Relaxed structures from a DFT study of the Σ25 (534)[11-2] symmetric tilt grain boundary in CsCl-type RhAl

They can include metastable forms and reference structures, such as a clean host or a free molecule. Learned potentials proposed many of the starting structures, and made any amorphous part.

One form of the boundary (58 Al and 58 Rh atoms), relaxed in r2SCAN:
116
Lattice="7.2959 0 0 -2.432 8.5983 0 0 0 25.2627" pbc="T T T"
Al -0.567 5.562 0.005
Al 3.092 3.483 0.446
Rh -1.782 7.795 0.422
Al 6.746 1.418 0.803
Rh 1.872 5.739 0.793
Rh 5.519 3.631 1.247
Al 0.641 7.968 1.305
Rh 1.892 1.587 1.689
Al 4.307 5.885 1.727
Al 0.671 3.815 2.015
Rh 3.084 8.133 2.044
Rh -0.575 6.07 2.474
Al 4.285 1.752 2.605
Rh 3.116 3.962 2.955
Al -1.765 8.256 3.056
Rh 6.755 1.897 3.283
Al 1.882 6.224 3.28
Al 5.481 4.17 3.805
Rh 0.611 8.474 3.839
Rh 4.319 6.355 4.22
Al 1.938 2.079 4.323
Rh 0.62 4.326 4.364
Al 5.48 0.037 4.459
Al -0.631 2.463 5.647
Rh 0.512 0.163 5.696
Al 3.017 4.442 5.658
Al -0.729 6.386 5.693
Rh 1.805 6.657 5.678
Rh 4.139 2.063 6.167
Al 3.002 8.5 6.936
Rh 0.548 4.281 6.966
Al 1.774 1.989 7.124
Rh 4.277 6.286 7.142
Al 5.386 4.06 7.485
Rh 0.508 8.336 7.57
Rh 6.638 1.815 8.034
Al 1.808 6.141 8.07
Al -1.852 8.165 8.333
Rh 3.027 3.879 8.384
Al 4.173 1.644 8.751
Rh -0.661 5.953 8.882
Al 0.57 3.719 9.323
Rh 2.996 8.027 9.333
Al 4.23 5.783 9.628
Rh 1.767 1.49 9.676
Rh 5.424 3.528 10.1
Al 0.542 7.854 10.064
Al 6.64 1.321 10.549
Rh 1.796 5.615 10.546
Al 3.002 3.374 10.904
Rh -1.88 7.691 10.937
Al -0.657 5.454 11.346
Rh 4.204 1.143 11.359
Rh 0.564 3.218 11.807
Al 2.987 7.516 11.825
Al 1.778 0.974 12.18
Rh 4.208 5.275 12.179
Al 5.431 3.036 12.636
Rh 0.558 7.346 12.611
Rh 6.646 0.803 13.054
Al 1.772 5.115 13.077
Rh 2.992 2.859 13.424
Al -1.882 7.181 13.434
Al 4.223 0.63 13.936
Rh -0.655 4.968 13.878
Rh 2.972 7.012 14.32
Al 0.557 2.713 14.359
Al 4.192 4.783 14.647
Rh 1.78 0.466 14.675
Rh 5.439 2.528 15.106
Al 0.579 6.846 15.236
Rh 1.748 4.636 15.586
Al 6.629 0.342 15.687
Al 2.982 2.374 15.911
Rh -1.892 6.702 15.914
Al -0.617 4.428 16.437
Rh 4.253 0.124 16.471
Rh 0.545 2.244 16.851
Rh 4.244 4.272 16.995
Al 2.926 6.519 16.954
Al -0.616 8.561 17.091
Rh 3.059 1.941 18.309
Al 5.593 2.212 18.324
Al 1.847 4.157 18.29
Al 5.495 6.135 18.278
Rh 4.352 8.436 18.328
Rh 0.725 6.535 18.798
Al 1.862 0.098 19.567
Rh 4.316 4.318 19.598
Rh 0.587 2.313 19.773
Al 3.09 6.609 19.756
Al -0.522 4.538 20.116
Rh 4.356 0.262 20.202
Al 3.056 2.458 20.701
Rh -1.774 6.784 20.665
Al 6.716 0.434 20.964
Rh 1.837 4.719 21.016
Al 0.691 6.955 21.383
Rh 5.525 2.646 21.514
Rh 1.868 0.572 21.964
Al 4.294 4.879 21.954
Al 0.634 2.816 22.259
Rh 3.097 7.108 22.308
Al 4.322 0.745 22.695
Rh -0.56 5.07 22.732
Rh 3.068 2.983 23.177
Al -1.776 7.277 23.18
Al 1.862 5.224 23.536
Rh 6.744 0.908 23.569
Al 5.521 3.145 23.978
Rh 0.66 7.455 23.99
Rh 4.3 5.381 24.438
Al 1.877 1.083 24.456
Rh 0.656 3.323 24.81
Al 3.086 7.624 24.811
Rh 4.306 1.253 25.242

One form of the boundary (114 Al and 114 Rh atoms), relaxed in r2SCAN:
228
Lattice="9.7279 -8.5983 0 4.8639 8.5983 0 0 0 24.9334" pbc="T T T"
Rh 7.863 -5.567 0.097
Al 3.021 -1.288 0.146
Al 10.305 -1.268 0.074
Rh 5.448 3.02 0.181
Al 6.651 -3.345 0.517
Rh 1.799 0.959 0.588
Rh 9.076 0.96 0.551
Al 4.23 5.256 0.586
Al 10.297 -5.392 0.907
Rh 12.738 -1.092 0.913
Rh 5.436 -1.115 0.968
Al 7.86 3.186 1.003
Rh 9.078 -3.168 1.351
Al 4.227 1.123 1.444
Al 11.509 1.144 1.366
Rh 6.653 5.427 1.42
Al 7.871 -0.946 1.828
Rh 3.008 3.382 1.819
Rh 10.297 3.377 1.797
Al 5.462 7.654 1.85
Rh 9.105 -7.295 2.169
Al 4.209 -3.023 2.223
Al 11.521 -2.986 2.168
Rh 6.646 1.254 2.238
Al 7.849 -5.05 2.64
Rh 10.305 -0.778 2.609
Rh 3.021 -0.791 2.677
Al 5.441 3.529 2.743
Rh 6.639 -2.824 3.043
Al 1.825 1.468 3.106
Al 9.093 1.475 3.103
Rh 4.227 5.778 3.063
Rh 10.311 -4.883 3.372
Al 12.743 -0.592 3.374
Rh 7.861 3.679 3.473
Al 5.424 -0.612 3.613
Rh 11.51 1.653 3.829
Al 9.06 -2.665 3.948
Rh 4.232 1.604 3.941
Al 6.645 5.869 4.09
Rh 7.888 -0.456 4.345
Rh 0.619 -0.443 4.342
Al 5.409 -4.747 4.423
Al 3.066 3.866 4.412
Al 9.126 -6.77 4.617
Rh 4.204 -2.527 4.708
Rh 11.515 -2.485 4.657
Al 6.652 1.75 4.699
Rh 7.823 -4.574 5.114
Al 2.981 -0.258 5.235
Al 10.25 -0.202 5.206
Rh 5.396 4.021 5.245
Al 6.683 -2.331 5.542
Rh 1.859 1.976 5.565
Rh 9.112 1.986 5.587
Al 4.246 6.275 5.584
Al 10.316 -4.401 5.741
Rh 12.725 -0.025 5.706
Rh 9.026 -2.253 6.57
Rh 6.581 6.472 6.724
Al 4.359 -1.795 6.942
Al 11.424 2.092 6.932
Rh 9.089 -6.22 6.987
Rh 5.534 -4.088 7.005
Al 11.535 -1.81 7.007
Al 7.877 0.147 6.98
Al 0.542 0.174 6.992
Al 4.153 2.145 6.999
Rh 6.707 2.397 6.968
Rh 2.926 4.495 6.989
Al 7.959 4.371 7.71
Rh 5.496 0.033 8.089
Al 10.315 -4.231 8.193
Al 6.82 -2.196 8.306
Rh 12.756 0.055 8.288
Al 4.321 6.395 8.331
Rh 1.848 2.097 8.42
Rh 9.182 2.084 8.398
Al 3.043 -0.113 8.676
Rh 5.478 4.191 8.701
Rh 7.898 -4.409 8.812
Al 10.329 -0.09 8.817
Rh 4.298 -2.396 9.259
Al 6.746 1.94 9.309
Al 9.161 -6.654 9.363
Rh 11.587 -2.378 9.352
Al 5.507 -4.623 9.565
Rh 0.695 -0.334 9.618
Rh 7.963 -0.311 9.642
Al 3.1 3.983 9.554
Al 6.717 6.041 9.9
Al 9.124 -2.525 10.035
Rh 4.284 1.784 10.044
Rh 11.574 1.792 10.156
Al 5.514 -0.463 10.487
Rh 7.938 3.865 10.459
Rh 10.358 -4.745 10.586
Al 12.816 -0.468 10.61
Rh 6.73 -2.681 10.92
Al 1.874 1.594 10.862
Al 9.158 1.619 10.894
Rh 4.314 5.902 10.899
Al 5.506 3.681 11.24
Al 7.918 -4.903 11.329
Rh 3.09 -0.657 11.29
Rh 10.36 -0.646 11.365
Rh 9.156 -7.152 11.811
Al 4.297 -2.867 11.759
Al 11.587 -2.862 11.813
Rh 6.719 1.449 11.767
Rh 3.076 3.505 12.143
Al 5.522 7.793 12.123
Al 7.942 -0.788 12.166
Rh 10.368 3.532 12.176
Al 4.287 1.268 12.54
Rh 9.144 -3.02 12.648
Al 11.57 1.288 12.612
Rh 6.729 5.567 12.564
Rh 5.516 -0.96 13.018
Al 7.941 3.345 12.984
Al 10.362 -5.256 13.052
Rh 12.793 -0.959 13.054
Rh 1.854 1.092 13.379
Rh 9.156 1.115 13.435
Al 4.295 5.392 13.374
Al 6.732 -3.186 13.47
Al 3.083 -1.144 13.833
Rh 5.514 3.168 13.818
Rh 7.938 -5.427 13.887
Al 10.365 -1.123 13.911
Al 9.129 -7.654 14.316
Rh 4.294 -3.377 14.264
Rh 11.584 -3.382 14.286
Al 6.721 0.946 14.294
Al 3.07 2.986 14.635
Rh 5.487 7.295 14.636
Rh 7.946 -1.254 14.704
Al 10.383 3.023 14.69
Rh 4.287 0.778 15.075
Rh 11.571 0.791 15.143
Al 6.743 5.05 15.106
Al 9.151 -3.529 15.209
Rh 10.365 -5.778 15.53
Rh 7.953 2.824 15.51
Al 5.499 -1.475 15.57
Al 12.767 -1.468 15.572
Al 1.849 0.592 15.84
Rh 4.28 4.883 15.839
Rh 6.73 -3.679 15.94
Al 9.168 0.612 16.08
Rh 3.082 -1.653 16.296
Rh 10.36 -1.604 16.407
Al 5.532 2.665 16.415
Al 7.946 -5.869 16.557
Rh 13.972 0.443 16.809
Rh 6.704 0.456 16.812
Al 11.526 -3.866 16.879
Al 9.183 4.747 16.89
Rh 3.077 2.485 17.124
Al 5.465 6.77 17.084
Al 7.94 -1.75 17.165
Rh 10.388 2.527 17.175
Rh 6.768 4.574 17.581
Rh 9.195 -4.021 17.712
Al 4.341 0.202 17.673
Al 11.611 0.258 17.702
Rh 12.733 -1.976 18.032
Al 7.908 2.331 18.008
Al 10.346 -6.275 18.051
Rh 5.48 -1.986 18.054
Rh 1.867 0.025 18.172
Al 4.276 4.401 18.207
Rh 5.566 2.253 19.037
Rh 8.011 -6.472 19.191
Rh 7.885 -2.397 19.435
Al 3.168 -2.092 19.399
Al 6.715 -0.147 19.447
Al 10.233 1.795 19.409
Rh 11.665 -4.495 19.456
Al 10.439 -2.145 19.466
Al 14.05 -0.174 19.459
Al 3.057 1.81 19.473
Rh 9.058 4.088 19.471
Rh 5.503 6.22 19.453
Al 6.633 -4.371 20.177
Rh 9.096 -0.033 20.556
Al 4.277 4.231 20.659
Al 10.271 -6.395 20.798
Rh 1.835 -0.055 20.754
Al 7.772 2.196 20.773
Rh 5.41 -2.084 20.865
Rh 12.744 -2.097 20.886
Al 11.549 0.113 21.142
Rh 9.113 -4.191 21.167
Al 4.263 0.09 21.284
Rh 6.694 4.409 21.278
Rh 10.293 2.396 21.726
Al 7.846 -1.94 21.775
Rh 3.005 2.378 21.818
Al 5.431 6.654 21.83
Al 11.492 -3.983 22.021
Al 9.085 4.623 22.031
Rh 6.629 0.311 22.109
Rh 13.897 0.334 22.085
Al 7.875 -6.041 22.367
Rh 10.308 -1.784 22.511
Al 5.468 2.525 22.501
Rh 3.018 -1.792 22.622
Rh 6.653 -3.865 22.925
Al 9.078 0.463 22.954
Al 1.775 0.468 23.077
Rh 4.234 4.745 23.053
Al 12.718 -1.594 23.329
Rh 10.278 -5.902 23.366
Al 5.434 -1.619 23.361
Rh 7.861 2.681 23.387
Al 9.086 -3.681 23.707
Rh 4.232 0.646 23.832
Rh 11.501 0.657 23.756
Al 6.674 4.903 23.795
Rh 7.873 -1.449 24.234
Al 10.295 2.867 24.226
Al 3.005 2.862 24.28
Rh 5.436 7.152 24.278
Al 9.07 -7.793 24.589
Rh 4.224 -3.532 24.642
Rh 11.516 -3.505 24.61
Al 6.65 0.788 24.633

One form of the boundary (114 Al and 114 Rh atoms), relaxed in r2SCAN:
228
Lattice="9.7279 -8.5983 0 4.8639 8.5983 0 0 0 24.9287" pbc="T T T"
Rh 6.657 -1.269 0.139
Al 1.798 3.033 0.101
Al 9.098 3.035 0.093
Rh 4.226 7.343 0.117
Al 12.739 0.969 0.526
Rh 7.871 5.267 0.548
Rh 10.302 -3.323 0.565
Al 5.439 0.969 0.552
Rh 6.654 -5.389 0.95
Al 9.082 -1.101 0.917
Rh 4.227 3.209 0.908
Al 1.782 -1.08 0.966
Rh 10.291 -7.453 1.381
Al 5.436 -3.158 1.405
Al 12.735 -3.147 1.378
Rh 7.872 1.143 1.36
Al 9.092 -5.231 1.839
Rh 4.219 -0.911 1.8
Rh 11.522 -0.902 1.789
Al 6.673 3.371 1.817
Rh 7.87 -3.017 2.22
Al 2.994 1.305 2.187
Al 10.305 1.308 2.175
Rh 5.451 5.601 2.172
Rh 11.519 -5.073 2.619
Rh 9.102 3.533 2.641
Al 6.636 -0.764 2.673
Al 13.952 -0.727 2.69
Rh 5.435 1.475 3.028
Al 10.321 -2.824 3.086
Rh 12.731 1.504 3.056
Al 7.891 5.796 3.099
Rh 1.8 -0.568 3.439
Rh 9.075 -0.607 3.371
Al 4.216 3.683 3.375
Al 6.659 -4.859 3.584
Rh 12.734 -2.637 3.834
Rh 5.439 -2.663 3.904
Al 7.836 1.638 3.951
Al 10.303 -7.002 4.069
Rh 6.686 3.874 4.311
Rh 9.12 -4.745 4.356
Al 4.185 -0.425 4.431
Al 11.586 -0.429 4.384
Al 5.502 6.174 4.609
Al 7.837 -2.562 4.72
Rh 2.997 1.806 4.667
Rh 10.298 1.811 4.656
Rh 6.59 -0.26 5.137
Al 11.485 -4.538 5.208
Rh 13.936 -0.256 5.212
Al 9.052 4.101 5.21
Rh 10.354 -2.313 5.532
Al 5.447 1.997 5.543
Al 7.908 -6.617 5.564
Rh 3.05 -2.304 5.594
Al 9.113 -0.083 5.715
Rh 4.219 4.291 5.687
Rh 7.812 2.089 6.555
Rh 10.212 -6.429 6.773
Al 5.389 -2.17 6.935
Al 9.056 -4.091 6.96
Al 12.612 -2.197 6.951
Rh 7.939 -1.822 7.001
Rh 4.288 0.215 6.999
Rh 11.476 0.195 6.971
Al 3.088 2.479 6.964
Al 10.361 2.491 6.955
Al 6.661 4.427 6.982
Rh 5.391 6.57 6.967
Al 1.823 0 7.606
Rh 6.688 -4.274 8.073
Al 9.135 0.087 8.173
Al 7.978 -6.52 8.306
Al 5.573 2.094 8.313
Rh 4.263 4.329 8.266
Rh 3.064 -2.221 8.389
Rh 10.396 -2.209 8.408
Al 11.547 -4.416 8.737
Rh 14.003 -0.131 8.712
Al 9.119 4.191 8.715
Rh 6.68 -0.104 8.784
Al 7.943 -2.386 9.319
Rh 3.043 1.877 9.266
Rh 10.394 1.918 9.314
Al 5.531 6.239 9.336
Al 4.272 -0.333 9.534
Rh 9.19 -4.64 9.585
Al 11.629 -0.326 9.556
Rh 6.763 3.967 9.637
Al 10.349 -6.882 9.909
Al 7.917 1.771 10.002
Rh 5.492 -2.52 10.065
Rh 12.796 -2.525 10.105
Al 6.736 -4.755 10.487
Rh 1.848 -0.458 10.476
Rh 9.148 -0.452 10.553
Al 4.292 3.797 10.579
Rh 7.963 -6.999 10.896
Al 3.08 -2.705 10.871
Al 10.383 -2.705 10.858
Rh 5.506 1.598 10.897
Rh 11.577 -4.971 11.304
Al 6.703 -0.627 11.276
Al 14.015 -0.622 11.268
Rh 9.164 3.645 11.319
Rh 7.938 -2.872 11.762
Al 3.063 1.413 11.758
Al 10.384 1.43 11.785
Rh 5.506 5.731 11.788
Al 9.158 -5.116 12.115
Rh 4.283 -0.796 12.138
Al 6.735 3.495 12.149
Rh 11.591 -0.791 12.151
Rh 10.366 -7.343 12.581
Al 5.494 -3.035 12.557
Al 12.794 -3.033 12.565
Rh 7.935 1.269 12.603
Rh 6.721 -5.267 13.012
Al 1.853 -0.969 12.99
Al 9.152 -0.969 13.017
Rh 4.29 3.323 13.029
Rh 10.365 -3.209 13.373
Al 5.509 1.101 13.381
Al 12.809 1.08 13.43
Rh 7.938 5.389 13.414
Rh 6.72 -1.143 13.825
Al 1.857 3.147 13.843
Rh 4.301 7.453 13.846
Al 9.156 3.158 13.87
Al 7.919 -3.371 14.281
Rh 3.07 0.902 14.253
Rh 10.373 0.911 14.264
Al 5.5 5.231 14.304
Rh 9.141 -5.601 14.636
Al 4.286 -1.308 14.639
Al 11.598 -1.305 14.651
Rh 6.722 3.017 14.685
Rh 5.49 -3.533 15.105
Al 7.956 0.764 15.138
Rh 3.073 5.073 15.084
Al 0.64 0.727 15.154
Rh 1.861 -1.504 15.521
Rh 9.157 -1.475 15.492
Al 6.701 -5.796 15.564
Al 4.271 2.824 15.55
Al 10.375 -3.683 15.839
Rh 5.516 0.607 15.835
Rh 12.791 0.568 15.903
Al 7.933 4.859 16.049
Rh 1.858 2.637 16.299
Al 6.756 -1.638 16.415
Rh 9.152 2.663 16.368
Al 4.289 7.002 16.533
Rh 7.906 -3.874 16.775
Al 3.006 0.429 16.849
Rh 5.472 4.745 16.821
Al 10.406 0.425 16.895
Al 9.09 -6.174 17.074
Rh 4.294 -1.811 17.121
Rh 11.595 -1.806 17.132
Al 6.755 2.562 17.185
Rh 8.001 0.26 17.602
Al 5.54 -4.101 17.675
Rh 0.656 0.256 17.677
Al 3.107 4.538 17.672
Al 9.145 -1.997 18.007
Rh 4.238 2.313 17.997
Al 6.684 6.617 18.029
Rh 11.542 2.304 18.058
Rh 10.372 -4.291 18.151
Al 5.479 0.083 18.179
Rh 6.779 -2.089 19.019
Rh 4.38 6.429 19.237
Rh 9.201 -6.57 19.431
Al 7.93 -4.427 19.447
Al 4.23 -2.491 19.42
Al 11.504 -2.479 19.428
Rh 3.116 -0.195 19.435
Al 1.98 2.197 19.416
Al 9.203 2.17 19.4
Al 5.536 4.091 19.425
Rh 10.304 -0.215 19.464
Rh 6.653 1.822 19.466
Al 12.768 0 20.07
Rh 7.904 4.274 20.538
Al 5.456 -0.087 20.638
Rh 10.329 -4.329 20.731
Al 9.018 -2.094 20.777
Al 6.614 6.52 20.77
Rh 4.196 2.209 20.872
Rh 11.528 2.221 20.853
Al 5.473 -4.191 21.179
Rh 0.589 0.131 21.176
Rh 7.912 0.104 21.249
Al 3.045 4.416 21.201
Rh 11.549 -1.877 21.731
Al 9.061 -6.239 21.8
Rh 4.198 -1.918 21.779
Al 6.648 2.386 21.784
Al 2.963 0.326 22.021
Al 10.32 0.333 21.998
Rh 5.402 4.64 22.05
Rh 7.829 -3.967 22.102
Al 4.243 6.882 22.373
Al 6.675 -1.771 22.466
Rh 9.1 2.52 22.529
Rh 1.795 2.525 22.569
Rh 12.743 0.458 22.94
Al 10.3 -3.797 23.043
Rh 5.444 0.452 23.017
Al 7.856 4.755 22.952
Al 4.208 2.705 23.322
Al 11.512 2.705 23.335
Rh 9.086 -1.598 23.361
Rh 6.629 6.999 23.36
Al 0.577 0.622 23.733
Al 7.889 0.627 23.74
Rh 5.428 -3.645 23.783
Rh 3.015 4.971 23.768
Al 4.208 -1.43 24.25
Al 11.529 -1.413 24.222
Rh 6.654 2.872 24.226
Rh 9.086 -5.731 24.252
Al 7.857 -3.495 24.613
Rh 3.001 0.791 24.616
Rh 10.309 0.796 24.603
Al 5.434 5.116 24.58

One form of the boundary (58 Al and 58 Rh atoms), relaxed in r2SCAN:
116
Lattice="7.2959 0 0 -2.432 8.5983 0 0 0 25.3805" pbc="T T T"
Al 5.439 1.247 0.448
Rh 0.559 5.546 0.39
Rh 4.206 3.501 0.749
Al -0.634 7.783 0.795
Rh 0.572 1.401 1.244
Al 2.985 5.717 1.241
Al -0.656 3.642 1.677
Rh 1.796 7.956 1.652
Al 3.014 1.576 2.032
Rh 5.441 5.902 2.028
Rh 1.753 3.785 2.435
Al 4.225 8.143 2.564
Rh 5.443 1.759 2.898
Al 0.575 6.043 2.959
Al 4.214 3.971 3.23
Rh -0.618 8.288 3.298
Rh 2.993 6.258 3.679
Al 0.437 1.851 4.033
Rh -0.66 4.122 4.166
Al 1.982 8.499 4.443
Rh 2.976 2.079 4.459
Al 5.431 6.411 4.517
Al 1.772 4.281 4.963
Rh 0.636 6.438 5.455
Rh 4.135 4.487 5.571
Al 1.948 0.107 5.719
Rh 5.601 2.066 5.817
Al 4.164 8.581 6.45
Al -0.599 4.262 6.824
Al 3.218 2.341 6.854
Rh -1.802 6.563 6.948
Al 2.892 6.132 7.085
Rh 1.739 8.465 7.182
Rh 0.727 1.923 7.529
Rh 4.362 4.105 8.178
Al -0.582 8.333 8.235
Al 5.54 1.825 8.358
Rh 0.662 6.092 8.414
Al 1.867 3.905 8.785
Rh 4.251 8.186 8.948
Rh 3.088 1.665 9.313
Al 5.539 5.967 9.358
Rh -0.525 3.708 9.68
Al 1.852 7.989 9.676
Al 0.636 1.496 10.083
Rh 3.086 5.787 10.14
Al 4.315 3.551 10.58
Rh -0.571 7.856 10.643
Al 0.669 5.609 10.912
Rh 5.501 1.323 10.959
Rh 1.877 3.372 11.381
Al 4.281 7.683 11.432
Al 3.08 1.16 11.844
Rh 5.526 5.452 11.837
Al -0.558 3.209 12.195
Rh 1.858 7.517 12.229
Al 3.087 5.289 12.63
Rh 0.636 0.993 12.653
Rh 4.305 3.052 13.08
Al -0.575 7.351 13.138
Rh 0.658 5.097 13.439
Al 5.498 0.815 13.485
Al 1.879 2.881 13.931
Rh 4.292 7.198 13.934
Rh 3.067 0.642 14.342
Al 5.52 4.956 14.367
Rh -0.577 2.696 14.719
Al 1.849 7.022 14.722
Rh 3.111 4.813 15.125
Al 0.639 0.456 15.254
Al 4.289 2.555 15.65
Rh -0.579 6.839 15.588
Al 0.65 4.628 15.92
Rh 5.482 0.31 15.988
Rh 1.871 2.34 16.369
Al 4.427 6.748 16.724
Rh 5.524 4.476 16.856
Al 2.882 0.099 17.133
Rh 1.888 6.52 17.149
Al -0.567 2.187 17.208
Al 3.092 4.317 17.653
Rh 4.228 2.161 18.146
Rh 0.729 4.111 18.261
Al 2.916 8.491 18.41
Rh -0.737 6.532 18.508
Al 0.7 0.017 19.14
Al 5.463 4.337 19.515
Al 1.646 6.257 19.544
Rh 6.666 2.035 19.639
Al 1.972 2.467 19.776
Rh 3.125 0.134 19.872
Rh 4.137 6.675 20.219
Al 5.446 0.265 20.926
Rh 0.502 4.493 20.868
Al -0.676 6.774 21.048
Rh 4.202 2.506 21.104
Al 2.997 4.693 21.476
Rh 0.613 0.412 21.639
Al -0.675 2.632 22.048
Rh 1.776 6.933 22.003
Al 3.012 0.609 22.366
Rh 5.389 4.89 22.37
Rh 1.778 2.811 22.831
Al 4.228 7.102 22.774
Rh 5.435 0.742 23.333
Al 0.549 5.048 23.271
Al 4.195 2.989 23.602
Rh -0.637 7.275 23.649
Al 0.583 0.915 24.122
Rh 2.987 5.226 24.071
Rh -0.662 3.146 24.527
Al 1.784 7.438 24.535
Rh 3.006 1.081 24.919
Al 5.422 5.39 24.885
Al 1.777 3.31 25.32
Rh 4.228 7.605 25.343

One form of the boundary (58 Al and 58 Rh atoms), relaxed in r2SCAN:
116
Lattice="7.2959 0 0 -2.432 8.5983 0 0 0 25.381" pbc="T T T"
Rh 0.558 3.501 0.135
Al 3.014 7.783 0.181
Rh 4.22 1.401 0.63
Al -0.663 5.717 0.627
Rh -1.851 7.956 1.038
Al 2.992 3.642 1.063
Al 6.662 1.576 1.418
Rh 1.793 5.902 1.414
Rh 5.401 3.785 1.821
Al 0.577 8.143 1.95
Rh 1.796 1.759 2.283
Al 4.223 6.043 2.345
Al 0.567 3.97 2.616
Rh 3.03 8.288 2.684
Rh -0.655 6.258 3.065
Al 4.085 1.851 3.42
Rh 2.988 4.122 3.552
Rh 6.624 2.079 3.845
Al -1.666 8.499 3.829
Al 1.783 6.411 3.903
Al 5.42 4.282 4.348
Rh 4.284 6.438 4.841
Rh 0.487 4.488 4.957
Al 5.596 0.107 5.105
Rh 1.953 2.067 5.204
Al 0.515 8.582 5.836
Al -0.431 2.341 6.24
Al 3.049 4.262 6.21
Rh 1.846 6.564 6.334
Al -0.756 6.132 6.472
Rh -1.909 8.465 6.568
Rh 4.375 1.924 6.916
Rh 0.714 4.105 7.564
Al 3.066 8.333 7.621
Al 1.891 1.825 7.744
Rh 4.31 6.093 7.8
Al 5.515 3.905 8.172
Rh 0.603 8.187 8.335
Rh 6.736 1.665 8.699
Al 1.891 5.967 8.744
Rh 3.123 3.708 9.066
Al -1.796 7.989 9.062
Al 4.284 1.496 9.47
Rh -0.562 5.787 9.527
Al 0.667 3.551 9.966
Rh 3.077 7.856 10.029
Rh 1.853 1.324 10.345
Al 4.317 5.609 10.298
Rh 5.525 3.372 10.767
Al 0.633 7.683 10.818
Al 6.728 1.161 11.231
Rh 1.878 5.453 11.223
Al 3.09 3.209 11.581
Rh -1.79 7.517 11.615
Rh 4.284 0.994 12.039
Al -0.561 5.289 12.016
Rh 0.657 3.052 12.466
Al 3.073 7.351 12.524
Rh 4.306 5.097 12.826
Al 1.85 0.815 12.872
Al 5.527 2.881 13.317
Rh 0.644 7.198 13.32
Rh 6.715 0.642 13.729
Al 1.872 4.956 13.754
Rh 3.071 2.696 14.105
Al -1.799 7.023 14.109
Rh -0.537 4.813 14.511
Al 4.287 0.456 14.64
Al 0.641 2.555 15.036
Rh 3.068 6.839 14.974
Al 4.297 4.628 15.307
Rh 1.834 0.31 15.375
Rh 5.519 2.34 15.755
Al 0.779 6.748 16.11
Rh 1.875 4.476 16.242
Al 6.53 0.099 16.519
Rh -1.76 6.52 16.536
Al 3.081 2.187 16.594
Al -0.556 4.317 17.039
Rh 0.58 2.16 17.532
Rh 4.377 4.111 17.647
Al -0.732 8.491 17.796
Rh 2.911 6.532 17.894
Al 4.348 0.016 18.527
Al 1.815 4.336 18.901
Al 5.295 6.257 18.93
Rh 3.018 2.035 19.025
Al 5.62 2.467 19.162
Rh 6.773 0.133 19.258
Rh 0.489 6.675 19.606
Al 1.798 0.265 20.312
Rh 4.15 4.493 20.255
Al 2.973 6.774 20.435
Rh 0.554 2.506 20.49
Al -0.651 4.693 20.862
Rh 4.261 0.412 21.025
Al 2.973 2.632 21.435
Rh -1.872 6.933 21.39
Al 6.66 0.609 21.753
Rh 1.741 4.89 21.757
Rh 5.426 2.811 22.217
Al 0.58 7.102 22.16
Rh 1.787 0.742 22.719
Al 4.197 5.048 22.657
Al 0.547 2.989 22.989
Rh 3.011 7.275 23.036
Al 4.231 0.915 23.508
Rh -0.661 5.226 23.458
Rh 2.986 3.146 23.914
Al -1.864 7.438 23.921
Rh 6.654 1.081 24.305
Al 1.774 5.389 24.271
Al 5.425 3.309 24.706
Rh 0.58 7.605 24.73
Al 1.791 1.247 25.214
Rh 4.207 5.546 25.157
